Relaxed structures: Cmcm Y3Ge4(001) on I4/mcm TlInSe2(100)

5 cells of Y3Ge4(001) on 2 of TlInSe2(100), with [310] along [010]; the film is strained by +4.9% and −2.2% in the plane and −0.7% along its normal. The learned potential PET-MAD placed the film on the substrate, for up to three pairs of terminations. DFT then relaxed up to 6 Å on each side of the interface, with the rest of the substrate held and the rest of the film rigid, and the same atoms of each slab alone.

The interface (40 Ge, 24 In, 48 Se, 24 Tl and 30 Y atoms), relaxed in r2SCAN+rVV10:
166
Lattice="0 8.0701 0 -13.7324 0 0 0 0 51.2" pbc="T T F"
Se -6.873 1.442 6.853
Se -0.007 1.442 6.853
Se -10.309 6.632 6.851
Se -3.443 6.632 6.851
In -8.588 8.065 8.147
In -1.722 8.065 8.147
In -12.021 0.009 8.151
In -5.154 0.009 8.151
Tl -8.588 4.011 8.335
Tl -1.722 4.011 8.335
Tl -12.021 4.059 8.338
Tl -5.155 4.059 8.338
Se -10.299 1.412 9.59
Se -3.433 1.412 9.59
Se -6.868 6.66 9.589
Se -0.002 6.66 9.589
Se -6.866 2.636 10.859
Se 0 2.636 10.859
Se -10.299 5.432 10.858
Se -3.433 5.432 10.858
Tl -12.016 0 12.252
Tl -8.583 0 12.252
Tl -5.15 0 12.252
Tl -1.716 0 12.252
In -12.016 4.035 12.252
In -8.583 4.035 12.252
In -5.15 4.035 12.252
In -1.716 4.035 12.252
Se -10.299 2.634 13.653
Se -3.433 2.634 13.653
Se -6.866 5.436 13.653
Se 0 5.436 13.653
Se -6.866 1.401 14.886
Se 0 1.401 14.886
Se -10.299 6.669 14.886
Se -3.433 6.669 14.886
In -12.016 0 16.287
In -8.583 0 16.287
In -5.15 0 16.287
In -1.716 0 16.287
Tl -12.016 4.035 16.287
Tl -8.583 4.035 16.287
Tl -5.15 4.035 16.287
Tl -1.716 4.035 16.287
Se -10.299 1.401 17.688
Se -3.433 1.401 17.688
Se -6.866 6.669 17.688
Se 0 6.669 17.688
Se -6.866 2.634 18.921
Se 0 2.634 18.921
Se -10.299 5.436 18.921
Se -3.433 5.436 18.921
Tl -12.016 0 20.322
Tl -8.583 0 20.322
Tl -5.15 0 20.322
Tl -1.716 0 20.322
In -12.016 4.035 20.322
In -8.583 4.035 20.322
In -5.15 4.035 20.322
In -1.716 4.035 20.322
Se -10.299 2.634 21.723
Se -3.433 2.634 21.723
Se -6.866 5.436 21.723
Se 0 5.436 21.723
Se -6.866 1.401 22.956
Se 0 1.401 22.956
Se -10.299 6.669 22.956
Se -3.433 6.669 22.956
In -12.016 0 24.357
In -8.583 0 24.357
In -5.15 0 24.357
In -1.716 0 24.357
Tl -12.016 4.035 24.357
Tl -8.583 4.035 24.357
Tl -5.15 4.035 24.357
Tl -1.716 4.035 24.357
Se -10.296 1.406 25.751
Se -3.449 1.41 25.76
Se -6.873 6.715 25.802
Se -0.042 6.688 25.753
Se -10.452 5.525 26.756
Se -3.371 5.387 26.919
Se -0.163 2.468 26.951
Se -7.264 3.067 27.433
In -12.038 3.964 28.005
Tl -1.957 7.857 28.239
Tl -8.694 8.068 28.241
Tl -5.437 0.6 28.331
In -5.34 4.441 28.3
In -1.817 3.865 28.42
Tl -12.047 7.978 28.353
In -8.815 4.799 29.189
Se -0.006 5.522 29.321
Se -10.427 2.514 29.394
Se -3.625 2.64 29.843
Se -5.792 6.071 30.251
Y -8.291 6.703 31.734
Y -2.969 0.594 31.935
Y -5.602 3.716 31.897
Y -11.208 2.036 31.995
Ge -11.349 7.149 32.024
Ge -5.968 0.757 32.098
Ge -0.439 2.354 32.126
Ge -8.653 3.852 32.145
Y -0.144 5.302 32.069
Ge -3.075 5.733 32.117
Ge -10.136 0.058 34.007
Ge -4.698 1.774 34.048
Ge -7.394 4.941 34.041
Y -7.868 1.845 34.128
Ge -12.911 3.34 34.088
Y -2.39 3.543 34.139
Y -10.589 5.1 34.107
Ge -1.906 6.645 34.127
Y -5.111 6.75 34.1
Y -13.341 0.272 34.152
Ge -5.928 0.741 36.095
Ge -0.451 2.364 36.112
Ge -8.678 3.965 36.086
Ge -3.196 5.607 36.102
Ge -11.403 7.19 36.076
Y -2.84 0.512 36.276
Y -11.068 2.094 36.279
Y -5.588 3.731 36.274
Y -0.083 5.343 36.287
Y -8.323 6.938 36.275
Ge -8.279 1.604 37.624
Ge -2.786 3.218 37.624
Ge -11.026 4.832 37.624
Ge -5.533 6.446 37.624
Ge -0.04 8.06 37.624
Y -5.521 1.103 38.992
Y -0.028 2.717 38.992
Y -8.268 4.331 38.992
Y -2.775 5.945 38.992
Y -11.014 7.559 38.992
Ge -2.405 0.846 39.169
Ge -10.644 2.46 39.169
Ge -5.151 4.074 39.169
Ge -13.391 5.688 39.169
Ge -7.898 7.302 39.169
Y -8.7 1.315 41.101
Y -3.207 2.929 41.101
Y -11.446 4.543 41.101
Y -5.953 6.157 41.101
Y -0.46 7.771 41.101
Ge -11.951 1.459 41.203
Ge -6.458 3.073 41.203
Ge -0.965 4.687 41.203
Ge -9.204 6.301 41.203
Ge -3.711 7.915 41.203
Ge -2.407 0.871 43.13
Ge -10.646 2.485 43.13
Ge -5.154 4.099 43.13
Ge -13.393 5.713 43.13
Ge -7.9 7.327 43.13
Y -5.534 1.072 43.336
Y -0.041 2.686 43.336
Y -8.28 4.3 43.336
Y -2.787 5.914 43.336
Y -11.027 7.528 43.336
Ge -8.764 1.292 44.404
Ge -3.271 2.906 44.404
Ge -11.511 4.52 44.404
Ge -6.018 6.134 44.404
Ge -0.525 7.748 44.404

The strained slab of Cmcm Y3Ge4(001) alone (40 Ge and 30 Y atoms), relaxed in r2SCAN+rVV10:
70
Lattice="0 8.0701 0 -13.7324 0 0 0 0 25.6" pbc="T T F"
Ge -6.028 0.827 6.638
Ge -0.535 2.441 6.638
Ge -8.774 4.055 6.638
Ge -3.282 5.669 6.638
Ge -11.521 7.283 6.638
Y -3.028 0.538 6.668
Y -11.267 2.153 6.669
Y -5.774 3.767 6.669
Y -0.281 5.381 6.669
Y -8.521 6.995 6.669
Ge -10.302 0.186 8.631
Ge -4.809 1.8 8.631
Ge -13.048 3.414 8.631
Ge -7.555 5.028 8.631
Ge -2.062 6.642 8.631
Y -13.499 0.339 8.703
Y -8.006 1.953 8.703
Y -2.513 3.567 8.703
Y -10.752 5.181 8.703
Y -5.259 6.795 8.703
Ge -6.106 0.791 10.683
Ge -0.613 2.405 10.682
Ge -8.852 4.019 10.682
Ge -3.359 5.632 10.682
Ge -11.599 7.247 10.683
Y -3.006 0.534 10.844
Y -11.246 2.148 10.844
Y -5.753 3.762 10.844
Y -0.26 5.376 10.844
Y -8.499 6.99 10.844
Ge -0.211 0.028 12.192
Ge -8.45 1.642 12.192
Ge -2.957 3.256 12.192
Ge -11.197 4.87 12.192
Ge -5.704 6.484 12.192
Y -5.692 1.141 13.559
Y -0.199 2.755 13.559
Y -8.438 4.369 13.559
Y -2.945 5.983 13.559
Y -11.185 7.597 13.559
Ge -2.576 0.884 13.737
Ge -10.815 2.498 13.737
Ge -5.322 4.112 13.737
Ge -13.562 5.726 13.737
Ge -8.069 7.34 13.737
Y -8.871 1.353 15.669
Y -3.378 2.967 15.669
Y -11.617 4.581 15.669
Y -6.124 6.195 15.669
Y -0.631 7.809 15.669
Ge -12.122 1.497 15.77
Ge -6.629 3.111 15.77
Ge -1.136 4.725 15.77
Ge -9.375 6.339 15.77
Ge -3.882 7.953 15.77
Ge -2.578 0.909 17.698
Ge -10.818 2.523 17.698
Ge -5.325 4.137 17.698
Ge -13.564 5.751 17.698
Ge -8.071 7.365 17.698
Y -5.705 1.11 17.904
Y -0.212 2.724 17.904
Y -8.451 4.338 17.904
Y -2.958 5.952 17.904
Y -11.198 7.566 17.904
Ge -8.935 1.33 18.972
Ge -3.442 2.944 18.972
Ge -11.682 4.558 18.972
Ge -6.189 6.172 18.972
Ge -0.696 7.786 18.972

The interface (40 Ge, 24 In, 48 Se, 24 Tl and 30 Y atoms), relaxed in r2SCAN+rVV10:
166
Lattice="0 8.0701 0 -13.7324 0 0 0 0 50.4" pbc="T T F"
Se -6.873 1.442 6.592
Se -0.007 1.442 6.592
Se -10.309 6.632 6.59
Se -3.443 6.632 6.59
In -12.021 0.009 7.89
In -5.154 0.009 7.89
In -8.588 8.065 7.886
In -1.722 8.065 7.886
Tl -8.588 4.011 8.075
Tl -1.722 4.011 8.075
Tl -12.021 4.059 8.077
Tl -5.155 4.059 8.077
Se -10.299 1.412 9.329
Se -3.433 1.412 9.329
Se -6.868 6.66 9.328
Se -0.002 6.66 9.328
Se -6.866 2.636 10.598
Se 0 2.636 10.598
Se -10.299 5.432 10.598
Se -3.433 5.432 10.598
Tl -12.016 0 11.991
Tl -8.583 0 11.991
Tl -5.15 0 11.991
Tl -1.716 0 11.991
In -12.016 4.035 11.991
In -8.583 4.035 11.991
In -5.15 4.035 11.991
In -1.716 4.035 11.991
Se -10.299 2.634 13.392
Se -3.433 2.634 13.392
Se -6.866 5.436 13.392
Se 0 5.436 13.392
Se -6.866 1.401 14.625
Se 0 1.401 14.625
Se -10.299 6.669 14.625
Se -3.433 6.669 14.625
In -12.016 0 16.026
In -8.583 0 16.026
In -5.15 0 16.026
In -1.716 0 16.026
Tl -12.016 4.035 16.026
Tl -8.583 4.035 16.026
Tl -5.15 4.035 16.026
Tl -1.716 4.035 16.026
Se -10.299 1.401 17.427
Se -3.433 1.401 17.427
Se -6.866 6.669 17.427
Se 0 6.669 17.427
Se -6.866 2.634 18.66
Se 0 2.634 18.66
Se -10.299 5.436 18.66
Se -3.433 5.436 18.66
Tl -12.016 0 20.061
Tl -8.583 0 20.061
Tl -5.15 0 20.061
Tl -1.716 0 20.061
In -12.016 4.035 20.061
In -8.583 4.035 20.061
In -5.15 4.035 20.061
In -1.716 4.035 20.061
Se -10.299 2.634 21.462
Se -3.433 2.634 21.462
Se -6.866 5.436 21.462
Se 0 5.436 21.462
Se -6.866 1.401 22.695
Se 0 1.401 22.695
Se -10.299 6.669 22.695
Se -3.433 6.669 22.695
In -12.016 0 24.096
In -8.583 0 24.096
In -5.15 0 24.096
In -1.716 0 24.096
Tl -12.016 4.035 24.096
Tl -8.583 4.035 24.096
Tl -5.15 4.035 24.096
Tl -1.716 4.035 24.096
Se -10.292 1.42 25.466
Se -3.43 1.358 25.527
Se -6.866 6.675 25.503
Se -0.006 6.692 25.506
Se -6.928 2.59 26.601
Se -10.214 5.543 26.62
Se -0.201 2.597 27.055
Se -3.143 5.247 27.087
In -5.067 3.802 27.9
In -11.998 4.1 27.873
In -8.507 4.166 28.006
Tl -1.712 8.023 27.99
Tl -8.334 0.174 28.146
Tl -11.889 0.179 28.193
Tl -5.039 7.638 28.537
In -1.653 3.895 28.999
Se -10.231 2.604 29.128
Se -13.448 5.82 29.138
Se -3.871 2.217 29.572
Se -6.716 5.207 29.557
Ge -12.862 0.531 31.531
Ge -7.366 1.861 31.556
Ge -10.027 5.318 31.606
Ge -4.452 6.822 31.619
Ge -1.76 3.695 31.721
Y -5.102 3.793 31.719
Y -2.279 0.719 31.795
Y -7.622 6.99 31.829
Y -10.386 2.262 31.897
Y -13.081 5.549 31.887
Ge -10.716 7.498 32.849
Ge -5.211 0.98 32.928
Ge -13.32 2.693 33.006
Ge -7.908 4.234 33.02
Ge -2.255 6.026 33.11
Y -13.327 0.031 34.52
Y -7.794 1.594 34.543
Y -2.321 3.269 34.536
Y -5.045 6.439 34.526
Y -10.564 4.842 34.557
Ge -2.682 0.327 34.722
Ge -5.392 3.492 34.715
Ge -8.161 6.715 34.737
Ge -10.886 1.881 34.77
Ge -13.638 5.141 34.764
Ge -1.383 1.231 36.669
Y -4.638 1.403 36.669
Ge -9.623 2.845 36.669
Y -12.878 3.017 36.669
Ge -4.13 4.459 36.669
Y -7.385 4.631 36.669
Ge -12.369 6.073 36.669
Y -1.892 6.245 36.669
Ge -6.876 7.687 36.669
Y -10.131 7.859 36.669
Ge -2.685 0.27 38.652
Ge -10.925 1.884 38.652
Ge -5.432 3.498 38.652
Ge -13.671 5.112 38.652
Ge -8.178 6.726 38.652
Y -13.305 0.011 38.828
Y -7.812 1.625 38.828
Y -2.319 3.239 38.828
Y -10.558 4.853 38.828
Y -5.065 6.467 38.828
Ge -5.068 1.094 40.223
Ge -13.308 2.708 40.223
Ge -7.815 4.322 40.223
Ge -2.322 5.936 40.223
Ge -10.561 7.55 40.223
Y -2.306 0.574 41.574
Y -10.545 2.188 41.574
Y -5.052 3.802 41.574
Y -13.291 5.416 41.574
Y -7.799 7.03 41.574
Ge -12.935 0.325 41.744
Ge -7.442 1.939 41.744
Ge -1.949 3.553 41.744
Ge -10.189 5.167 41.744
Ge -4.696 6.781 41.744
Y -5.526 0.766 43.691
Y -0.033 2.38 43.691
Y -8.272 3.994 43.691
Y -2.779 5.608 43.691
Y -11.019 7.222 43.691
Ge -8.607 1.015 43.784
Ge -3.114 2.629 43.784
Ge -11.353 4.243 43.784
Ge -5.86 5.857 43.784
Ge -0.367 7.471 43.784

The strained slab of Cmcm Y3Ge4(001) alone (40 Ge and 30 Y atoms), relaxed in r2SCAN+rVV10:
70
Lattice="0 8.0701 0 -13.7324 0 0 0 0 25.6" pbc="T T F"
Ge -13.011 0.24 6.639
Ge -7.518 1.856 6.638
Ge -2.027 3.469 6.636
Ge -10.264 5.085 6.64
Ge -4.772 6.697 6.638
Y -2.336 0.511 7.093
Y -10.576 2.126 7.093
Y -5.083 3.739 7.093
Y -13.322 5.353 7.094
Y -7.829 6.967 7.092
Ge -13.601 2.472 7.848
Ge -5.36 0.859 7.852
Ge -8.106 4.087 7.854
Ge -2.614 5.7 7.851
Ge -10.851 7.317 7.858
Y -13.264 0.022 9.721
Y -7.771 1.635 9.72
Y -2.278 3.25 9.72
Y -10.517 4.864 9.721
Y -5.025 6.477 9.72
Ge -2.627 0.289 9.968
Ge -10.866 1.903 9.967
Ge -5.373 3.517 9.967
Ge -13.613 5.131 9.968
Ge -8.12 6.745 9.967
Ge -1.331 1.262 11.867
Y -4.586 1.435 11.867
Ge -9.571 2.876 11.867
Y -12.826 3.049 11.867
Ge -4.078 4.49 11.867
Y -7.333 4.663 11.867
Ge -12.317 6.104 11.867
Y -1.84 6.277 11.867
Ge -6.824 7.718 11.867
Y -10.079 7.891 11.867
Ge -2.633 0.301 13.85
Ge -10.873 1.915 13.85
Ge -5.38 3.529 13.85
Ge -13.619 5.143 13.85
Ge -8.126 6.757 13.85
Y -13.252 0.042 14.026
Y -7.76 1.656 14.026
Y -2.267 3.27 14.026
Y -10.506 4.884 14.026
Y -5.013 6.498 14.026
Ge -5.016 1.125 15.421
Ge -13.256 2.739 15.421
Ge -7.763 4.353 15.421
Ge -2.27 5.967 15.421
Ge -10.509 7.581 15.421
Y -2.254 0.605 16.772
Y -10.493 2.219 16.772
Y -5 3.833 16.772
Y -13.239 5.447 16.772
Y -7.747 7.061 16.772
Ge -12.883 0.357 16.942
Ge -7.39 1.971 16.942
Ge -1.897 3.585 16.942
Ge -10.137 5.199 16.942
Ge -4.644 6.813 16.942
Y -5.474 0.797 18.889
Y -13.713 2.411 18.889
Y -8.22 4.025 18.889
Y -2.727 5.639 18.889
Y -10.967 7.253 18.889
Ge -8.554 1.046 18.982
Ge -3.062 2.66 18.982
Ge -11.301 4.274 18.982
Ge -5.808 5.888 18.982
Ge -0.315 7.502 18.982

The interface (40 Ge, 24 In, 48 Se, 24 Tl and 30 Y atoms), relaxed in r2SCAN+rVV10:
166
Lattice="0 8.0701 0 -13.7324 0 0 0 0 50.4" pbc="T T F"
Se -6.873 1.442 6.762
Se -0.007 1.442 6.762
Se -10.309 6.632 6.76
Se -3.443 6.632 6.76
In -12.021 0.009 8.06
In -5.154 0.009 8.06
In -8.588 8.065 8.056
In -1.722 8.065 8.056
Tl -8.588 4.011 8.245
Tl -1.722 4.011 8.245
Tl -12.021 4.059 8.247
Tl -5.155 4.059 8.247
Se -10.299 1.412 9.499
Se -3.433 1.412 9.499
Se -6.868 6.66 9.498
Se -0.002 6.66 9.498
Se -6.866 2.636 10.768
Se 0 2.636 10.768
Se -10.299 5.432 10.768
Se -3.433 5.432 10.768
Tl -12.016 0 12.161
Tl -8.583 0 12.161
Tl -5.15 0 12.161
Tl -1.716 0 12.161
In -12.016 4.035 12.161
In -8.583 4.035 12.161
In -5.15 4.035 12.161
In -1.716 4.035 12.161
Se -10.299 2.634 13.562
Se -3.433 2.634 13.562
Se -6.866 5.436 13.562
Se 0 5.436 13.562
Se -6.866 1.401 14.795
Se 0 1.401 14.795
Se -10.299 6.669 14.795
Se -3.433 6.669 14.795
In -12.016 0 16.196
In -8.583 0 16.196
In -5.15 0 16.196
In -1.716 0 16.196
Tl -12.016 4.035 16.196
Tl -8.583 4.035 16.196
Tl -5.15 4.035 16.196
Tl -1.716 4.035 16.196
Se -10.299 1.401 17.597
Se -3.433 1.401 17.597
Se -6.866 6.669 17.597
Se 0 6.669 17.597
Se -6.866 2.634 18.83
Se 0 2.634 18.83
Se -10.299 5.436 18.83
Se -3.433 5.436 18.83
Tl -12.016 0 20.231
Tl -8.583 0 20.231
Tl -5.15 0 20.231
Tl -1.716 0 20.231
In -12.016 4.035 20.231
In -8.583 4.035 20.231
In -5.15 4.035 20.231
In -1.716 4.035 20.231
Se -10.299 2.634 21.632
Se -3.433 2.634 21.632
Se -6.866 5.436 21.632
Se 0 5.436 21.632
Se -6.866 1.401 22.865
Se 0 1.401 22.865
Se -10.299 6.669 22.865
Se -3.433 6.669 22.865
In -12.016 0 24.266
In -8.583 0 24.266
In -5.15 0 24.266
In -1.716 0 24.266
Tl -12.016 4.035 24.266
Tl -8.583 4.035 24.266
Tl -5.15 4.035 24.266
Tl -1.716 4.035 24.266
Se -0.002 6.646 25.649
Se -10.312 1.36 25.707
Se -3.417 1.4 25.655
Se -6.865 6.67 25.656
Se -0.122 2.725 26.796
Se -3.396 5.365 26.879
Se -7.072 2.561 27.084
Se -10.018 5.511 27.139
In -12.067 4.204 27.955
Tl -5.247 0.007 28.142
Tl -12.193 0.06 28.227
In -5.167 3.942 28.167
Tl -1.811 7.999 28.21
In -1.742 4.042 28.452
In -8.595 3.911 28.822
Tl -8.725 7.983 28.76
Se -3.473 2.34 29.421
Se -6.551 5.649 29.537
Se -10.95 2.527 29.561
Se -13.658 5.428 29.725
Ge -11.1 6.905 31.201
Ge -0.4 1.839 31.292
Ge -6.08 0.312 31.36
Ge -3.181 5.167 31.353
Ge -8.634 3.314 31.475
Y -11.925 3.817 31.914
Y -0.835 6.969 32.192
Y -3.58 2.149 32.276
Y -8.993 0.525 32.435
Y -6.255 5.399 32.352
Ge -6.549 2.448 32.531
Ge -3.891 7.3 32.492
Ge -12.264 0.663 32.612
Ge -1.33 3.89 32.647
Ge -9.432 5.525 32.567
Ge -10.938 1.74 34.434
Ge -13.662 4.974 34.37
Ge -2.688 0.127 34.49
Ge -5.393 3.352 34.533
Ge -8.162 6.571 34.48
Y -11.384 6.705 34.536
Y -5.888 0.274 34.585
Y -0.404 1.874 34.58
Y -8.653 3.488 34.59
Y -3.153 5.14 34.587
Ge -12.199 0.738 36.489
Ge -6.706 2.352 36.489
Ge -1.213 3.966 36.489
Ge -9.453 5.58 36.489
Ge -3.96 7.194 36.489
Y -9.086 0.479 36.665
Y -3.593 2.093 36.665
Y -11.832 3.707 36.665
Y -6.34 5.321 36.665
Y -0.847 6.935 36.665
Ge -0.827 1.587 38.029
Ge -9.067 3.201 38.029
Ge -3.574 4.815 38.029
Ge -11.813 6.429 38.029
Ge -6.32 8.043 38.029
Y -11.796 1.063 39.4
Y -6.303 2.677 39.4
Y -0.81 4.291 39.4
Y -9.05 5.905 39.4
Y -3.557 7.519 39.4
Ge -8.693 0.815 39.555
Ge -3.2 2.429 39.555
Ge -11.44 4.043 39.555
Ge -5.947 5.657 39.555
Ge -0.454 7.271 39.555
Y -1.282 1.262 41.551
Ge -4.491 1.42 41.592
Y -9.522 2.876 41.551
Ge -12.73 3.034 41.592
Y -4.029 4.49 41.551
Ge -7.237 4.648 41.592
Y -12.268 6.104 41.551
Ge -1.745 6.262 41.592
Y -6.775 7.718 41.551
Ge -9.984 7.876 41.592
Ge -8.747 0.796 43.604
Y -11.755 1.086 43.582
Ge -3.254 2.41 43.604
Y -6.263 2.7 43.582
Ge -11.493 4.024 43.604
Y -0.77 4.314 43.582
Ge -6 5.638 43.604
Y -9.009 5.928 43.582
Ge -0.507 7.252 43.604
Y -3.516 7.542 43.582

The strained slab of Cmcm Y3Ge4(001) alone (40 Ge and 30 Y atoms), relaxed in r2SCAN+rVV10:
70
Lattice="0 8.0701 0 -13.7324 0 0 0 0 25.6" pbc="T T F"
Ge -5.869 0.292 6.643
Ge -0.376 1.906 6.643
Ge -8.616 3.52 6.643
Ge -3.123 5.134 6.643
Ge -11.362 6.748 6.643
Y -9.093 0.511 7.712
Y -3.6 2.126 7.712
Y -11.839 3.74 7.712
Y -6.346 5.354 7.712
Y -0.854 6.968 7.712
Ge -12.224 0.713 7.918
Ge -6.731 2.327 7.918
Ge -1.238 3.941 7.918
Ge -9.477 5.555 7.918
Ge -3.985 7.169 7.918
Ge -2.687 0.102 9.814
Ge -10.927 1.716 9.814
Ge -5.434 3.33 9.814
Ge -13.673 4.944 9.814
Ge -8.18 6.558 9.814
Y -5.914 0.247 9.97
Y -0.421 1.862 9.97
Y -8.66 3.475 9.97
Y -3.167 5.09 9.97
Y -11.407 6.704 9.97
Ge -12.212 0.726 11.858
Ge -6.719 2.34 11.858
Ge -1.226 3.954 11.858
Ge -9.465 5.568 11.858
Ge -3.972 7.182 11.858
Y -9.098 0.467 12.034
Y -3.605 2.081 12.034
Y -11.845 3.695 12.034
Y -6.352 5.309 12.034
Y -0.859 6.923 12.034
Ge -0.84 1.575 13.398
Ge -9.079 3.189 13.398
Ge -3.586 4.803 13.398
Ge -11.825 6.417 13.398
Ge -6.332 8.031 13.398
Y -11.808 1.051 14.769
Y -6.315 2.665 14.769
Y -0.823 4.279 14.769
Y -9.062 5.893 14.769
Y -3.569 7.507 14.769
Ge -8.706 0.803 14.924
Ge -3.212 2.417 14.924
Ge -11.452 4.031 14.924
Ge -5.959 5.645 14.924
Ge -0.466 7.259 14.924
Y -1.295 1.25 16.92
Y -9.534 2.864 16.92
Y -4.041 4.478 16.92
Y -12.281 6.092 16.92
Y -6.788 7.706 16.92
Ge -4.503 1.408 16.962
Ge -12.743 3.022 16.962
Ge -7.25 4.636 16.962
Ge -1.757 6.25 16.962
Ge -9.996 7.864 16.962
Ge -8.759 0.784 18.973
Y -11.768 1.074 18.952
Ge -3.266 2.398 18.973
Y -6.275 2.688 18.952
Ge -11.506 4.012 18.973
Y -0.782 4.302 18.952
Ge -6.013 5.626 18.973
Y -9.021 5.916 18.952
Ge -0.52 7.24 18.973
Y -3.528 7.53 18.952
